Relaxed surfaces of GeSb4Se4 (P-3m1)

Miller indices refer to the conventional cell with roughly a = 4.1 Å, c = 18.4 Å. A slab's termination, or an adsorbate's site, needn't be the most stable one. Unless it was free, the lattice is the bulk crystal's, which may come from another functional.

A (0001) slab with N added as an adsorbate (Ge4NSb16Se16), relaxed in RPBE with the first 30 atoms held:
37
Lattice="4.0739 7.0562 0 -4.0739 7.0562 0 0 0 31.3027" pbc="T T F"
Ge 0 6.936 3.209
Ge 0 13.993 3.209
Se -2.037 8.133 4.433
Se 2.037 8.133 4.433
Se 0 4.784 4.473
Se 0 11.84 4.473
Sb -2.037 5.831 6.262
Sb 2.037 5.831 6.262
Sb 0 2.267 6.64
Sb 0 9.323 6.64
Se 0 7.05 7.962
Se -2.037 10.545 8.034
Se 2.037 10.545 8.034
Se 0 14.106 7.962
Sb 0 4.704 13.569
Sb -2.037 8.233 13.568
Sb 2.037 8.233 13.568
Sb 0 11.76 13.569
Sb 0 2.352 15.235
Sb -2.037 5.881 15.234
Sb 2.037 5.881 15.234
Sb 0 9.408 15.235
Se 0 0.039 20.768
Se -2.037 3.534 20.84
Se 2.037 3.534 20.84
Se 0 7.095 20.768
Sb -2.037 8.318 22.163
Sb 2.037 8.318 22.163
Sb 0 4.753 22.541
Sb 0 11.81 22.541
Se -0.018 9.401 23.95
Se -0.022 2.377 24.229
Se 2.017 5.895 24.216
Se -1.67 5.771 24.848
Ge -1.886 3.4 25.832
Ge 1.23 4.192 25.915
N -0.575 4.871 26.144

A (0001) slab with C added as an adsorbate (CGe4Sb16Se16, net moment 2 μB), relaxed in RPBE with the first 30 atoms held:
37
Lattice="4.0739 7.0562 0 -4.0739 7.0562 0 0 0 31.3027" pbc="T T F"
Ge 0 6.936 3.209
Ge 0 13.993 3.209
Se -2.037 8.133 4.433
Se 2.037 8.133 4.433
Se 0 4.784 4.473
Se 0 11.84 4.473
Sb -2.037 5.831 6.262
Sb 2.037 5.831 6.262
Sb 0 2.267 6.64
Sb 0 9.323 6.64
Se 0 7.05 7.962
Se -2.037 10.545 8.034
Se 2.037 10.545 8.034
Se 0 14.106 7.962
Sb 0 4.704 13.569
Sb -2.037 8.233 13.568
Sb 2.037 8.233 13.568
Sb 0 11.76 13.569
Sb 0 2.352 15.235
Sb -2.037 5.881 15.234
Sb 2.037 5.881 15.234
Sb 0 9.408 15.235
Se 0 0.039 20.768
Se -2.037 3.534 20.84
Se 2.037 3.534 20.84
Se 0 7.095 20.768
Sb -2.037 8.318 22.163
Sb 2.037 8.318 22.163
Sb 0 4.753 22.541
Sb 0 11.81 22.541
C -2.034 5.601 23.492
Se -0.033 2.501 24.422
Se 2.036 5.834 24.367
Se 0.034 9.56 24.421
Se -2.035 5.748 25.348
Ge 2.038 3.707 25.633
Ge 2.039 10.302 25.921

A (0001) slab with H added as an adsorbate (Ge4HSb16Se16), relaxed in RPBE with the first 30 atoms held:
37
Lattice="4.0739 7.0562 0 -4.0739 7.0562 0 0 0 31.3027" pbc="T T F"
Ge 0 6.936 3.209
Ge 0 13.993 3.209
Se -2.037 8.133 4.433
Se 2.037 8.133 4.433
Se 0 4.784 4.473
Se 0 11.84 4.473
Sb -2.037 5.831 6.262
Sb 2.037 5.831 6.262
Sb 0 2.267 6.64
Sb 0 9.323 6.64
Se 0 7.05 7.962
Se -2.037 10.545 8.034
Se 2.037 10.545 8.034
Se 0 14.106 7.962
Sb 0 4.704 13.569
Sb -2.037 8.233 13.568
Sb 2.037 8.233 13.568
Sb 0 11.76 13.569
Sb 0 2.352 15.235
Sb -2.037 5.881 15.234
Sb 2.037 5.881 15.234
Sb 0 9.408 15.235
Se 0 0.039 20.768
Se -2.037 3.534 20.84
Se 2.037 3.534 20.84
Se 0 7.095 20.768
Sb -2.037 8.318 22.163
Sb 2.037 8.318 22.163
Sb 0 4.753 22.541
Sb 0 11.81 22.541
Se 0.175 2.373 24.143
Se 2.018 5.799 24.307
Se -2.055 5.879 24.299
Se 0.017 9.516 24.369
Ge 2.034 3.573 25.507
H -1.417 3.25 25.837
Ge 1.293 11.176 25.896

A (0001) slab with H added as an adsorbate (Ge4HSb16Se16), relaxed in RPBE with the first 30 atoms held:
37
Lattice="4.0739 7.0562 0 -4.0739 7.0562 0 0 0 31.3027" pbc="T T F"
Ge 0 6.936 3.209
Ge 0 13.993 3.209
Se -2.037 8.133 4.433
Se 2.037 8.133 4.433
Se 0 4.784 4.473
Se 0 11.84 4.473
Sb -2.037 5.831 6.262
Sb 2.037 5.831 6.262
Sb 0 2.267 6.64
Sb 0 9.323 6.64
Se 0 7.05 7.962
Se -2.037 10.545 8.034
Se 2.037 10.545 8.034
Se 0 14.106 7.962
Sb 0 4.704 13.569
Sb -2.037 8.233 13.568
Sb 2.037 8.233 13.568
Sb 0 11.76 13.569
Sb 0 2.352 15.235
Sb -2.037 5.881 15.234
Sb 2.037 5.881 15.234
Sb 0 9.408 15.235
Se 0 0.039 20.768
Se -2.037 3.534 20.84
Se 2.037 3.534 20.84
Se 0 7.095 20.768
Sb -2.037 8.318 22.163
Sb 2.037 8.318 22.163
Sb 0 4.753 22.541
Sb 0 11.81 22.541
Se 0.041 2.46 24.34
Se 2.044 5.794 24.292
Se -0.029 9.495 24.383
Ge 2.027 3.653 25.596
Ge 1.965 9.79 26.038
Se -2.378 5.16 26.463
H -1.396 5.056 27.575

A (0001) slab with H added as an adsorbate (Ge4HSb16Se16), relaxed in RPBE with the first 30 atoms held:
37
Lattice="4.0739 7.0562 0 -4.0739 7.0562 0 0 0 31.3027" pbc="T T F"
Ge 0 6.936 3.209
Ge 0 13.993 3.209
Se -2.037 8.133 4.433
Se 2.037 8.133 4.433
Se 0 4.784 4.473
Se 0 11.84 4.473
Sb -2.037 5.831 6.262
Sb 2.037 5.831 6.262
Sb 0 2.267 6.64
Sb 0 9.323 6.64
Se 0 7.05 7.962
Se -2.037 10.545 8.034
Se 2.037 10.545 8.034
Se 0 14.106 7.962
Sb 0 4.704 13.569
Sb -2.037 8.233 13.568
Sb 2.037 8.233 13.568
Sb 0 11.76 13.569
Sb 0 2.352 15.235
Sb -2.037 5.881 15.234
Sb 2.037 5.881 15.234
Sb 0 9.408 15.235
Se 0 0.039 20.768
Se -2.037 3.534 20.84
Se 2.037 3.534 20.84
Se 0 7.095 20.768
Sb -2.037 8.318 22.163
Sb 2.037 8.318 22.163
Sb 0 4.753 22.541
Sb 0 11.81 22.541
H -2.033 9.74 24.089
Se -2.037 5.938 24.242
Se 2.037 5.783 24.33
Se -0.298 2.494 24.479
Se 0.3 9.546 24.478
Ge 2.037 3.567 25.55
Ge -2.039 3.899 25.727

A (0001) slab with GeSb2Se4 beyond the crystal's formula (Ge2Sb6Se8), relaxed in r2SCAN+rVV10:
16
Lattice="4.0739 0 0 -2.037 3.5281 0 0 0 41.1962" pbc="T T F"
Se 0 0 7.151
Sb 2.037 1.176 8.655
Se 0 2.352 10.541
Ge 0 0 12.093
Se 2.037 1.176 13.671
Sb 0 2.352 15.524
Se 0 0 17.058
Sb 2.037 1.176 19.792
Sb 0 2.352 21.405
Se 0 0 24.138
Sb 2.037 1.176 25.672
Se 0 2.352 27.526
Ge 0 0 29.103
Se 2.037 1.176 30.656
Sb 0 2.352 32.542
Se 0 0 34.045

A (0001) slab with Sb2 beyond the crystal's formula (GeSb6Se4), relaxed in r2SCAN+rVV10:
11
Lattice="4.0739 0 0 -2.037 3.5281 0 0 0 32.9163" pbc="T T F"
Sb 2.037 1.176 7.059
Sb 0 2.352 8.676
Se 0 0 11.508
Sb 2.037 1.176 13.03
Se 0 2.352 14.894
Ge 0 0 16.458
Se 2.037 1.176 18.022
Sb 0 2.352 19.886
Se 0 0 21.408
Sb 2.037 1.176 24.24
Sb 0 2.352 25.857
